Relaxed structures from a DFT study of these cases:
- HfCl4 adsorbed on a full inhibitor layer of butyl(dimethylamino)dimethylsilane (bound by SiMe2(nBu)(NMe2) → SiC8H20N* + ½ H2; 2.0 per nm²) on bare W(110)
- the reaction HfCl4 → HfCl3* + Cl* at a full inhibitor layer of butyl(dimethylamino)dimethylsilane (bound by SiMe2(nBu)(NMe2) → SiC8H20N* + ½ H2; 2.0 per nm²) on bare W(110)
- the reaction [C8H20NSi]* + HfCl4 → Cl* + [C8H20NSi]HfCl3* at a full inhibitor layer of butyl(dimethylamino)dimethylsilane (bound by SiMe2(nBu)(NMe2) → SiC8H20N* + ½ H2; 2.0 per nm²) on bare W(110)
- HfCl4 adsorbed on a full inhibitor layer of butyl(dimethylamino)dimethylsilane (bound by SiMe2(nBu)(NMe2) → SiC8H20N* + ½ H2; 2.0 per nm²), less one molecule per cell, on bare W(110)
- the reaction HfCl4 → HfCl3* + Cl* at a full inhibitor layer of butyl(dimethylamino)dimethylsilane (bound by SiMe2(nBu)(NMe2) → SiC8H20N* + ½ H2; 2.0 per nm²), less one molecule per cell, on bare W(110)
- the reaction HfCl4 → HfCl4* (between the inhibitors) at a full inhibitor layer of butyl(dimethylamino)dimethylsilane (bound by SiMe2(nBu)(NMe2) → SiC8H20N* + ½ H2; 2.0 per nm²), less one molecule per cell, on bare W(110)
- the reaction [C8H20NSi]* + HfCl4 → Cl* + [C8H20NSi]HfCl3* at a full inhibitor layer of butyl(dimethylamino)dimethylsilane (bound by SiMe2(nBu)(NMe2) → SiC8H20N* + ½ H2; 2.0 per nm²), less one molecule per cell, on bare W(110)

They can include metastable forms and reference structures, such as a clean host or a free molecule. Learned potentials proposed many of the starting structures, and made any amorphous part.

A slab (C16Cl4H40HfN2Si2W84), relaxed in r2SCAN+rVV10 with the first 42 atoms held:
149
Lattice="12.9382 0 0 -5.9863 11.47 0 0 0 27.5" pbc="T T F"
W 3.862 0.273 6
W 11.586 0.819 6
W 6.373 1.365 6
W 1.159 1.912 6
W 8.883 2.458 6
W 3.669 3.004 6
W -1.545 3.55 6
W 6.179 4.096 6
W 0.965 4.643 6
W 8.69 5.189 6
W 3.476 5.735 6
W -1.738 6.281 6
W 5.986 6.827 6
W 0.772 7.374 6
W 8.497 7.92 6
W 3.283 8.466 6
W -1.931 9.012 6
W 5.793 9.558 6
W 0.579 10.104 6
W -4.635 10.651 6
W 3.09 11.197 6
W 0 0 8.235
W 7.724 0.546 8.235
W 2.51 1.092 8.235
W 10.235 1.639 8.235
W 5.021 2.185 8.235
W -0.193 2.731 8.235
W 7.531 3.277 8.235
W 2.317 3.823 8.235
W 10.042 4.37 8.235
W 4.828 4.916 8.235
W -0.386 5.462 8.235
W 7.338 6.008 8.235
W 2.124 6.554 8.235
W -3.09 7.101 8.235
W 4.635 7.647 8.235
W -0.579 8.193 8.235
W 7.145 8.739 8.235
W 1.931 9.285 8.235
W -3.283 9.832 8.235
W 4.441 10.378 8.235
W -0.772 10.924 8.235
W 3.854 0.261 10.479
W 11.586 0.828 10.482
W 6.373 1.364 10.466
W 1.154 1.902 10.479
W 8.878 2.462 10.47
W 3.669 3.004 10.466
W -1.559 3.543 10.479
W 6.178 4.097 10.472
W 0.957 4.634 10.471
W 8.697 5.197 10.473
W 3.477 5.734 10.467
W -1.724 6.289 10.48
W 5.986 6.827 10.466
W 0.777 7.369 10.469
W 8.502 7.929 10.481
W 3.283 8.468 10.463
W -1.931 9.004 10.484
W 5.801 9.57 10.476
W 0.572 10.09 10.475
W -4.634 10.651 10.457
W 3.097 11.213 10.475
W 7.698 0.546 12.616
W 2.543 1.08 12.611
W 5.014 2.19 12.635
W 7.497 3.303 12.607
W 2.35 3.817 12.634
W 10.021 4.4 12.623
W 4.829 4.915 12.645
W -0.367 5.431 12.624
W 7.307 6.016 12.641
W 2.16 6.528 12.598
W 4.64 7.639 12.629
W 7.11 8.753 12.607
W 1.956 9.287 12.615
W 4.444 10.398 12.628
W -0.775 10.904 12.63
W 12.912 0.022 12.697
W 10.187 1.65 12.735
W -0.144 2.722 12.66
W -3.139 7.108 12.664
W -0.525 8.184 12.732
W -3.253 9.807 12.705
C 0.06 1.222 14.606
C -3.308 8.594 14.618
H -0.011 2.365 14.692
H -3.287 7.448 14.695
H 1.008 1.074 15.139
N 10.149 1.758 15.119
H 9.48 3.767 15.134
H 0.246 6.047 15.07
N -0.454 8.047 15.102
H -4.25 8.778 15.15
H 4.393 10.095 15.068
H -0.831 11.219 15.148
H 8.669 0.238 15.275
H -1.508 6.211 15.341
H 1.65 7.96 15.317
H 6.759 9.41 15.318
H 0.983 9.607 15.267
H 8.054 1.901 15.365
H -1.704 3.578 15.366
H 2.684 0.086 15.543
H 4.175 2.035 15.527
C 10.262 3.153 15.613
C -0.535 6.643 15.574
H 4.915 7.759 15.569
C 0.818 8.594 15.642
Si 11.561 0.765 15.711
C 8.871 1.238 15.667
H 7.259 6.937 15.704
Si -1.874 8.995 15.739
C 4.995 10.46 15.924
C -1.365 10.778 16.011
C 6.093 9.435 16.196
C 3.424 0.199 16.348
Cl 3.083 5.312 16.327
C 5.546 8.032 16.429
C 3.769 1.679 16.484
H 2.84 2.243 16.634
C 6.637 6.988 16.604
H 10.105 3.196 16.698
H -0.357 6.583 16.656
H 0.803 8.608 16.741
H 8.902 1.2 16.765
H 6.219 5.991 16.759
H 4.289 10.469 16.768
H -0.639 10.784 16.834
H 6.717 9.74 17.047
H 4.88 8.046 17.303
H -3.048 11.319 17.268
H 5.713 1.498 17.438
H -2.665 7.32 17.434
C 11.988 1.342 17.45
H -0.569 2.364 17.468
H 7.284 7.224 17.454
C -2.278 8.34 17.457
C 4.753 1.992 17.601
H 4.963 3.064 17.649
H -0.157 0.7 17.848
H -3.058 8.968 17.897
H 11.145 1.278 18.144
H -1.421 8.367 18.137
H 4.373 1.675 18.576
Hf 2.892 5.386 18.612
Cl 1.697 7.275 19.199
Cl 1.721 3.528 19.317
Cl 4.966 5.478 19.613

A slab (C16Cl4H40HfN2Si2W84), relaxed in r2SCAN+rVV10 with the first 42 atoms held:
149
Lattice="12.9382 0 0 -5.9863 11.47 0 0 0 27.5" pbc="T T F"
W 3.862 0.273 6
W 11.586 0.819 6
W 6.373 1.365 6
W 1.159 1.912 6
W 8.883 2.458 6
W 3.669 3.004 6
W -1.545 3.55 6
W 6.179 4.096 6
W 0.965 4.643 6
W 8.69 5.189 6
W 3.476 5.735 6
W -1.738 6.281 6
W 5.986 6.827 6
W 0.772 7.374 6
W 8.497 7.92 6
W 3.283 8.466 6
W -1.931 9.012 6
W 5.793 9.558 6
W 0.579 10.104 6
W -4.635 10.651 6
W 3.09 11.197 6
W 0 0 8.235
W 7.724 0.546 8.235
W 2.51 1.092 8.235
W 10.235 1.639 8.235
W 5.021 2.185 8.235
W -0.193 2.731 8.235
W 7.531 3.277 8.235
W 2.317 3.823 8.235
W 10.042 4.37 8.235
W 4.828 4.916 8.235
W -0.386 5.462 8.235
W 7.338 6.008 8.235
W 2.124 6.554 8.235
W -3.09 7.101 8.235
W 4.635 7.647 8.235
W -0.579 8.193 8.235
W 7.145 8.739 8.235
W 1.931 9.285 8.235
W -3.283 9.832 8.235
W 4.441 10.378 8.235
W -0.772 10.924 8.235
W 3.854 0.261 10.48
W 11.586 0.828 10.483
W 6.373 1.364 10.467
W 1.154 1.902 10.48
W 8.879 2.462 10.47
W 3.669 3.003 10.467
W -1.559 3.542 10.479
W 6.178 4.097 10.471
W 0.957 4.634 10.47
W 8.697 5.197 10.473
W 3.477 5.734 10.467
W -1.725 6.289 10.48
W 5.986 6.827 10.466
W 0.777 7.37 10.469
W 8.502 7.929 10.482
W 3.283 8.469 10.464
W -1.932 9.004 10.484
W 5.801 9.57 10.477
W 0.571 10.09 10.475
W -4.635 10.651 10.458
W 3.098 11.213 10.475
W 7.698 0.547 12.616
W 2.542 1.08 12.611
W 5.014 2.192 12.635
W 7.496 3.304 12.607
W 2.35 3.818 12.634
W 10.02 4.4 12.623
W 4.829 4.915 12.645
W -0.366 5.43 12.623
W 7.306 6.015 12.641
W 2.162 6.528 12.598
W 4.639 7.637 12.629
W 7.11 8.753 12.607
W 1.957 9.287 12.615
W 4.445 10.4 12.628
W -0.774 10.903 12.63
W 12.912 0.022 12.699
W 10.187 1.65 12.738
W -0.145 2.724 12.66
W -3.138 7.108 12.665
W -0.524 8.182 12.731
W -3.252 9.806 12.708
C 0.064 1.229 14.605
C -3.301 8.59 14.622
H -0.026 2.371 14.689
H -3.277 7.444 14.697
H 1.012 1.095 15.141
N 10.153 1.754 15.123
H 0.27 6.054 15.074
N -0.444 8.049 15.101
H 4.396 10.088 15.073
H -0.818 11.212 15.146
H 9.477 3.76 15.153
H -4.242 8.77 15.156
H 8.678 0.228 15.285
H -1.486 6.205 15.34
H 1.661 7.97 15.312
H 6.757 9.4 15.291
H 0.987 9.614 15.257
H 8.058 1.889 15.368
H -1.705 3.577 15.367
H 2.697 0.091 15.539
H 4.193 2.033 15.514
C 10.264 3.148 15.623
C -0.516 6.645 15.576
H 4.922 7.749 15.599
C 0.827 8.602 15.637
Si 11.568 0.761 15.709
C 8.877 1.23 15.673
H 7.259 6.917 15.691
Si -1.865 8.992 15.74
C 5.007 10.455 15.923
C -1.355 10.775 16.009
C 6.11 9.433 16.183
C 3.439 0.202 16.342
Cl 3.12 5.309 16.318
C 5.57 8.032 16.443
C 3.791 1.681 16.475
H 2.866 2.248 16.629
C 6.663 6.989 16.608
H 10.118 3.186 16.709
H -0.34 6.587 16.658
H 0.814 8.622 16.735
H 8.907 1.197 16.772
H 6.249 5.996 16.797
H 4.31 10.462 16.774
H -0.629 10.78 16.832
H 6.753 9.747 17.016
H 4.921 8.056 17.33
H -3.035 11.327 17.264
H 5.741 1.496 17.418
H 7.335 7.242 17.434
H -2.639 7.312 17.44
C 12.001 1.328 17.451
H -0.557 2.351 17.476
C -2.266 8.338 17.459
C 4.782 1.993 17.585
H 4.996 3.065 17.629
H -0.14 0.684 17.836
H -3.056 8.958 17.892
H 11.163 1.256 18.15
H -1.412 8.38 18.142
H 4.407 1.68 18.563
Hf 2.903 5.374 18.6
Cl 1.676 7.247 19.173
Cl 1.748 3.504 19.299
Cl 4.965 5.493 19.624

A slab (C16H40N2Si2W84), relaxed in r2SCAN+rVV10 with the first 42 atoms held:
144
Lattice="12.9382 0 0 -5.9863 11.47 0 0 0 27.5" pbc="T T F"
W 3.862 0.273 6
W 11.586 0.819 6
W 6.373 1.365 6
W 1.159 1.912 6
W 8.883 2.458 6
W 3.669 3.004 6
W -1.545 3.55 6
W 6.179 4.096 6
W 0.965 4.643 6
W 8.69 5.189 6
W 3.476 5.735 6
W -1.738 6.281 6
W 5.986 6.827 6
W 0.772 7.374 6
W 8.497 7.92 6
W 3.283 8.466 6
W -1.931 9.012 6
W 5.793 9.558 6
W 0.579 10.104 6
W -4.635 10.651 6
W 3.09 11.197 6
W 0 0 8.235
W 7.724 0.546 8.235
W 2.51 1.092 8.235
W 10.235 1.639 8.235
W 5.021 2.185 8.235
W -0.193 2.731 8.235
W 7.531 3.277 8.235
W 2.317 3.823 8.235
W 10.042 4.37 8.235
W 4.828 4.916 8.235
W -0.386 5.462 8.235
W 7.338 6.008 8.235
W 2.124 6.554 8.235
W -3.09 7.101 8.235
W 4.635 7.647 8.235
W -0.579 8.193 8.235
W 7.145 8.739 8.235
W 1.931 9.285 8.235
W -3.283 9.832 8.235
W 4.441 10.378 8.235
W -0.772 10.924 8.235
W 3.854 0.262 10.478
W 11.586 0.828 10.482
W 6.373 1.364 10.465
W 1.154 1.903 10.48
W 8.879 2.462 10.469
W 3.67 3.005 10.467
W -1.558 3.542 10.479
W 6.179 4.097 10.471
W 0.958 4.634 10.472
W 8.697 5.197 10.473
W 3.477 5.734 10.47
W -1.725 6.289 10.479
W 5.985 6.826 10.468
W 0.776 7.37 10.469
W 8.501 7.929 10.481
W 3.283 8.467 10.464
W -1.931 9.004 10.483
W 5.801 9.57 10.477
W 0.572 10.09 10.474
W -4.634 10.651 10.456
W 3.097 11.212 10.474
W 7.699 0.545 12.614
W 2.544 1.081 12.609
W 5.016 2.193 12.633
W 7.497 3.304 12.605
W 2.349 3.818 12.639
W 10.021 4.4 12.623
W -0.368 5.431 12.623
W 7.306 6.015 12.641
W 2.158 6.528 12.603
W 4.638 7.638 12.631
W 7.111 8.753 12.606
W 1.956 9.285 12.613
W 4.444 10.398 12.629
W -0.773 10.903 12.628
W 12.911 0.022 12.696
W 10.185 1.65 12.733
W -0.144 2.722 12.662
W 4.827 4.915 12.652
W -3.139 7.11 12.662
W -0.527 8.182 12.733
W -3.255 9.809 12.701
C 0.05 1.219 14.611
C -3.318 8.603 14.612
H -0.025 2.36 14.697
H -3.281 7.459 14.694
H 4.389 10.072 15.045
H 0.995 1.069 15.149
N 10.14 1.75 15.114
H 9.471 3.758 15.143
H 0.213 6.052 15.106
N -0.47 8.056 15.115
H -4.26 8.778 15.146
H -0.765 11.216 15.116
H 8.662 0.227 15.265
H -1.542 6.229 15.346
H 1.63 7.941 15.341
H 6.755 9.405 15.294
H 0.987 9.596 15.287
H 2.827 0.283 15.364
H 8.044 1.89 15.356
H -1.714 3.569 15.367
C 10.253 3.142 15.616
C -0.57 6.656 15.594
H 4.937 7.727 15.584
Si 11.547 0.751 15.701
C 8.862 1.227 15.658
H 4.495 2.093 15.676
H 7.272 6.91 15.713
C 0.805 8.585 15.661
Si -1.884 9.031 15.723
C 4.987 10.444 15.902
C -1.345 10.81 15.967
C 3.479 0.292 16.25
C 6.095 9.43 16.177
C 5.567 8.026 16.436
C 3.91 1.728 16.531
H 3.019 2.365 16.568
C 6.672 6.999 16.627
H 10.1 3.179 16.702
H -0.409 6.601 16.678
H 4.279 10.444 16.744
H 8.891 1.188 16.757
H 6.266 6.009 16.84
H 0.782 8.602 16.761
H -0.644 10.805 16.812
H 6.723 9.752 17.019
H -3.117 11.391 17.085
H 4.906 8.044 17.311
H 7.342 7.282 17.444
C 11.957 1.305 17.454
H -0.562 2.312 17.488
H -2.691 7.4 17.456
C -2.308 8.423 17.455
H 5.654 1.341 17.773
C 4.712 1.892 17.814
H -0.226 0.628 17.865
H -3.098 9.061 17.861
H 4.956 2.941 17.992
H 11.095 1.269 18.126
H -1.463 8.475 18.147
H 4.152 1.526 18.679

A slab (C16Cl4H40HfN2Si2W84), relaxed in r2SCAN+rVV10 with the first 42 atoms held:
149
Lattice="12.9382 0 0 -5.9863 11.47 0 0 0 27.5" pbc="T T F"
W 3.862 0.273 6
W 11.586 0.819 6
W 6.373 1.365 6
W 1.159 1.912 6
W 8.883 2.458 6
W 3.669 3.004 6
W -1.545 3.55 6
W 6.179 4.096 6
W 0.965 4.643 6
W 8.69 5.189 6
W 3.476 5.735 6
W -1.738 6.281 6
W 5.986 6.827 6
W 0.772 7.374 6
W 8.497 7.92 6
W 3.283 8.466 6
W -1.931 9.012 6
W 5.793 9.558 6
W 0.579 10.104 6
W -4.635 10.651 6
W 3.09 11.197 6
W 0 0 8.235
W 7.724 0.546 8.235
W 2.51 1.092 8.235
W 10.235 1.639 8.235
W 5.021 2.185 8.235
W -0.193 2.731 8.235
W 7.531 3.277 8.235
W 2.317 3.823 8.235
W 10.042 4.37 8.235
W 4.828 4.916 8.235
W -0.386 5.462 8.235
W 7.338 6.008 8.235
W 2.124 6.554 8.235
W -3.09 7.101 8.235
W 4.635 7.647 8.235
W -0.579 8.193 8.235
W 7.145 8.739 8.235
W 1.931 9.285 8.235
W -3.283 9.832 8.235
W 4.441 10.378 8.235
W -0.772 10.924 8.235
W 0.764 7.374 10.449
W 3.848 0.265 10.475
W 11.587 0.839 10.478
W 6.372 1.358 10.457
W 1.161 1.925 10.499
W 8.881 2.467 10.473
W 3.672 3.018 10.479
W -1.558 3.544 10.482
W 6.184 4.093 10.455
W 0.956 4.633 10.487
W 8.702 5.202 10.468
W 3.477 5.733 10.482
W -1.724 6.29 10.48
W 5.98 6.817 10.469
W 8.494 7.93 10.484
W 3.276 8.464 10.464
W -1.941 9.009 10.482
W 5.788 9.554 10.481
W 0.568 10.086 10.469
W -4.64 10.657 10.456
W 3.098 11.213 10.471
W 7.702 0.542 12.593
W 2.541 1.074 12.608
W 5.026 2.148 12.594
W 7.544 3.263 12.579
W 10.049 4.383 12.616
W -0.379 5.435 12.629
W 7.361 6.022 12.614
W 2.135 6.545 12.615
W 7.128 8.736 12.607
W 1.933 9.299 12.605
W 4.43 10.408 12.6
W -0.789 10.908 12.632
W 6.93 11.445 12.624
W -0.201 2.695 12.699
W 4.906 4.878 12.677
W -3.133 7.115 12.677
W -0.549 8.188 12.703
W -3.259 9.815 12.701
W 10.206 1.647 12.783
W 2.358 3.872 12.807
W 4.604 7.645 12.752
C 0.158 1.337 14.517
C -3.368 8.655 14.617
H -0.043 0.222 14.656
H -3.276 7.518 14.72
H 1.144 1.457 14.99
H -0.821 11.347 14.974
N 10.183 1.401 15.148
Cl 5.652 4.768 15.147
Hf 3.442 5.848 15.054
H 0.136 6.152 15.069
N -0.499 8.175 15.055
H -4.319 8.812 15.149
H 4.631 10.785 15.069
H 1.602 8.099 15.165
H 0.927 9.743 15.151
H 2.906 11.196 15.186
Cl 2.327 3.624 15.298
Cl 4.778 7.989 15.254
H -1.596 6.395 15.406
C 9.892 -0.001 15.532
H 8.15 1.886 15.462
H 9.239 3.273 15.538
H -1.649 4.286 15.524
C 0.788 8.73 15.535
C -0.6 6.795 15.583
Si -1.906 9.151 15.684
Si 11.837 1.882 15.791
C 9.131 2.224 15.808
H 2.991 0.701 15.859
H 4.93 2.193 15.917
C -1.257 10.894 15.891
C -1.162 3.671 16.28
H -0.145 4.046 16.419
C 3.823 0.467 16.535
H 6.172 10.399 16.501
H -0.393 10.746 16.549
H 0.848 8.73 16.63
H 3.961 11.325 16.617
H -0.363 6.758 16.651
C 4.581 1.754 16.86
H 9.179 2.114 16.9
H -5.194 10.936 17.029
H -1.695 3.778 17.23
Cl 2.515 6.339 17.239
H 3.886 2.48 17.288
C 6.681 10.949 17.3
C 12.182 0.933 17.385
H 6.556 0.967 17.369
C -2.237 8.594 17.448
H 3.378 0.062 17.453
H -2.655 7.588 17.506
H 6.281 8.207 17.729
C 5.761 1.577 17.806
H -0.013 1.535 17.924
H -2.961 9.274 17.904
H 11.281 0.988 18.012
H 6.198 2.547 18.053
H -1.334 8.627 18.065
H 7.92 8.601 18.239
C 6.866 8.713 18.5
C 6.473 10.18 18.602
H 5.453 1.103 18.742
H 5.415 10.252 18.881
H 6.7 8.188 19.442
H 7.032 10.673 19.407

A slab (C16H40N2Si2W84), relaxed in r2SCAN+rVV10 with the first 42 atoms held:
144
Lattice="12.9382 0 0 -5.9863 11.47 0 0 0 27.5" pbc="T T F"
W 3.862 0.273 6
W 11.586 0.819 6
W 6.373 1.365 6
W 1.159 1.912 6
W 8.883 2.458 6
W 3.669 3.004 6
W -1.545 3.55 6
W 6.179 4.096 6
W 0.965 4.643 6
W 8.69 5.189 6
W 3.476 5.735 6
W -1.738 6.281 6
W 5.986 6.827 6
W 0.772 7.374 6
W 8.497 7.92 6
W 3.283 8.466 6
W -1.931 9.012 6
W 5.793 9.558 6
W 0.579 10.104 6
W -4.635 10.651 6
W 3.09 11.197 6
W 0 0 8.235
W 7.724 0.546 8.235
W 2.51 1.092 8.235
W 10.235 1.639 8.235
W 5.021 2.185 8.235
W -0.193 2.731 8.235
W 7.531 3.277 8.235
W 2.317 3.823 8.235
W 10.042 4.37 8.235
W 4.828 4.916 8.235
W -0.386 5.462 8.235
W 7.338 6.008 8.235
W 2.124 6.554 8.235
W -3.09 7.101 8.235
W 4.635 7.647 8.235
W -0.579 8.193 8.235
W 7.145 8.739 8.235
W 1.931 9.285 8.235
W -3.283 9.832 8.235
W 4.441 10.378 8.235
W -0.772 10.924 8.235
W 3.859 0.27 10.473
W 11.585 0.832 10.477
W 6.378 1.369 10.465
W 1.158 1.912 10.48
W 8.884 2.459 10.474
W 3.669 3.006 10.476
W -1.559 3.545 10.472
W 6.181 4.095 10.474
W 0.956 4.638 10.476
W 8.697 5.193 10.468
W 3.474 5.736 10.471
W -1.722 6.293 10.475
W 5.983 6.822 10.468
W 0.773 7.376 10.473
W 8.498 7.922 10.476
W 3.279 8.465 10.467
W -1.934 9.008 10.483
W 5.793 9.554 10.471
W 0.571 10.092 10.473
W -4.631 10.654 10.459
W 3.098 11.214 10.476
W 7.714 0.551 12.608
W 5.003 2.198 12.637
W 7.52 3.289 12.621
W 2.351 3.852 12.642
W 10.039 4.387 12.609
W -0.372 5.447 12.618
W 7.309 5.993 12.636
W 2.144 6.542 12.618
W -3.135 7.095 12.65
W 4.639 7.639 12.643
W 7.118 8.721 12.63
W 1.951 9.29 12.62
W 4.445 10.381 12.622
W -0.794 10.928 12.612
W 6.932 11.416 12.605
W 2.515 1.103 12.651
W -0.16 2.713 12.665
W 4.829 4.919 12.655
W -3.257 9.811 12.684
W 10.24 1.635 12.771
W -0.551 8.216 12.753
C 0.463 1.31 14.387
H 0.264 0.188 14.557
C -3.48 8.576 14.561
H -3.36 7.438 14.662
H 1.48 1.43 14.836
N -0.59 8.25 15.143
H -4.459 8.695 15.055
N 10.422 1.725 15.171
H 0.293 6.336 15.225
H -1.085 11.326 15.223
H 10.087 3.83 15.305
H 8.693 0.532 15.375
H 8.635 2.823 15.427
H -1.476 6.332 15.374
H 1.508 8.372 15.363
H 0.683 9.942 15.371
H 4.213 11.084 15.393
C 9.727 0.536 15.733
H 6.036 1.696 15.69
Si -0.755 1.835 15.723
C 9.685 2.899 15.714
H -0.66 4.312 15.68
C -0.566 6.861 15.662
C 0.616 8.909 15.708
Si -2.104 9.104 15.72
H -2.737 11.445 15.692
H 6.005 10.293 16.026
C -1.799 10.943 15.968
C -0.375 3.532 16.382
H -5.254 10.5 16.414
H 0.709 3.599 16.516
H 9.719 0.564 16.83
C 6.063 1.924 16.761
H 9.752 2.932 16.811
H 6.177 3.006 16.849
H -0.462 6.846 16.754
H 0.597 8.875 16.806
C 6.675 10.626 16.827
H 5.792 7.981 16.865
H 3.932 1.946 17.071
H 7.53 7.984 17.121
C 12.436 0.636 17.163
H 6.958 1.452 17.179
H -0.854 3.718 17.347
H -2.827 7.371 17.387
C -2.517 8.417 17.424
C -1.384 11.392 17.374
C 4.813 1.434 17.478
C 6.573 8.216 17.593
H 0.369 1.022 17.709
H -0.463 10.884 17.685
H -3.355 8.989 17.834
H 11.599 0.738 17.865
C 6.5 9.679 18.01
H -1.691 8.507 18.134
H -2.153 11.086 18.09
H 6.453 7.545 18.446
H 4.872 1.712 18.536
H 5.529 9.877 18.479
H 7.255 9.901 18.775

A slab (C16Cl4H40HfN2Si2W84), relaxed in r2SCAN+rVV10 with the first 42 atoms held:
149
Lattice="12.9382 0 0 -5.9863 11.47 0 0 0 27.5" pbc="T T F"
W 3.862 0.273 6
W 11.586 0.819 6
W 6.373 1.365 6
W 1.159 1.912 6
W 8.883 2.458 6
W 3.669 3.004 6
W -1.545 3.55 6
W 6.179 4.096 6
W 0.965 4.643 6
W 8.69 5.189 6
W 3.476 5.735 6
W -1.738 6.281 6
W 5.986 6.827 6
W 0.772 7.374 6
W 8.497 7.92 6
W 3.283 8.466 6
W -1.931 9.012 6
W 5.793 9.558 6
W 0.579 10.104 6
W -4.635 10.651 6
W 3.09 11.197 6
W 0 0 8.235
W 7.724 0.546 8.235
W 2.51 1.092 8.235
W 10.235 1.639 8.235
W 5.021 2.185 8.235
W -0.193 2.731 8.235
W 7.531 3.277 8.235
W 2.317 3.823 8.235
W 10.042 4.37 8.235
W 4.828 4.916 8.235
W -0.386 5.462 8.235
W 7.338 6.008 8.235
W 2.124 6.554 8.235
W -3.09 7.101 8.235
W 4.635 7.647 8.235
W -0.579 8.193 8.235
W 7.145 8.739 8.235
W 1.931 9.285 8.235
W -3.283 9.832 8.235
W 4.441 10.378 8.235
W -0.772 10.924 8.235
W 3.852 0.261 10.471
W 11.586 0.833 10.479
W 6.373 1.357 10.457
W 1.161 1.924 10.496
W 8.885 2.46 10.473
W 3.674 3.01 10.47
W -1.557 3.545 10.485
W 6.187 4.092 10.452
W 0.954 4.633 10.486
W 8.702 5.201 10.467
W 3.472 5.725 10.466
W -1.724 6.289 10.483
W 5.991 6.814 10.46
W 0.765 7.383 10.455
W 8.492 7.925 10.485
W 3.277 8.467 10.481
W -1.938 9.006 10.485
W 5.792 9.561 10.479
W 0.565 10.085 10.477
W -4.638 10.655 10.456
W 3.097 11.209 10.481
W 7.707 0.552 12.612
W 2.548 1.074 12.59
W 5.02 2.154 12.61
W 7.524 3.261 12.559
W 10.031 4.404 12.617
W 4.886 4.864 12.635
W -0.38 5.428 12.63
W 2.113 6.516 12.62
W 7.113 8.735 12.601
W 1.936 9.268 12.642
W -0.782 10.9 12.629
W 6.922 11.455 12.647
W -0.188 2.704 12.704
W 7.325 6.029 12.655
W -3.149 7.112 12.663
W 4.578 7.632 12.663
W -0.545 8.181 12.734
W -3.262 9.822 12.688
W 4.47 10.448 12.652
W 10.187 1.636 12.769
W 2.349 3.847 12.799
H 0.017 0.251 14.644
C 0.066 1.388 14.565
C -3.467 8.647 14.578
Cl 3.82 9.155 14.642
H -3.368 7.51 14.688
H -0.801 11.259 14.94
H 1.045 1.596 15.02
H 10.075 4.066 15.022
Cl 5.997 5.252 15
Hf 3.525 5.749 14.961
N 10.054 1.929 15.149
H 8.451 3.305 15.086
N -0.636 8.106 15.115
H -4.43 8.793 15.089
H 8.147 1.016 15.181
H -0.01 6.091 15.156
Cl 2.262 3.722 15.342
H 0.881 9.585 15.297
H -1.76 6.314 15.394
H 1.428 7.906 15.404
C 9.475 3.255 15.467
C -0.78 6.724 15.63
H 3.01 0.765 15.691
C 9.101 0.95 15.729
H 5.003 2.181 15.748
C 0.638 8.598 15.689
Si -2.026 9.145 15.671
H 3.5 11.41 15.656
H 5.974 10.257 15.794
C -1.312 10.87 15.849
Si 11.745 1.782 15.881
H -0.775 4.235 16.093
H 6.281 7.857 16.263
C 3.805 0.521 16.408
H 9.44 3.433 16.55
H -0.488 10.703 16.552
C 4.621 1.783 16.701
H -0.61 6.691 16.713
H -5.501 10.618 16.674
H 8.894 1.188 16.78
C -0.792 3.376 16.76
H 0.597 8.626 16.786
C 6.346 10.539 16.786
H 3.953 2.549 17.101
Cl 3.168 6.709 17.138
C 11.768 0.431 17.207
H 0.206 3.283 17.195
H 3.308 0.186 17.328
H 6.537 0.907 17.273
C 6.594 8.078 17.287
H 7.687 8.1 17.298
C -2.439 8.648 17.439
H -2.84 7.635 17.506
H 10.77 0.299 17.639
H -1.489 3.573 17.579
C 5.777 1.582 17.671
C 6.011 9.406 17.748
H -3.204 9.323 17.833
H 4.92 9.317 17.818
H 6.269 2.534 17.883
H 6.263 7.25 17.916
H 12.377 0.836 18.027
H -1.573 8.719 18.104
H 5.429 1.168 18.621
H 6.367 9.654 18.755
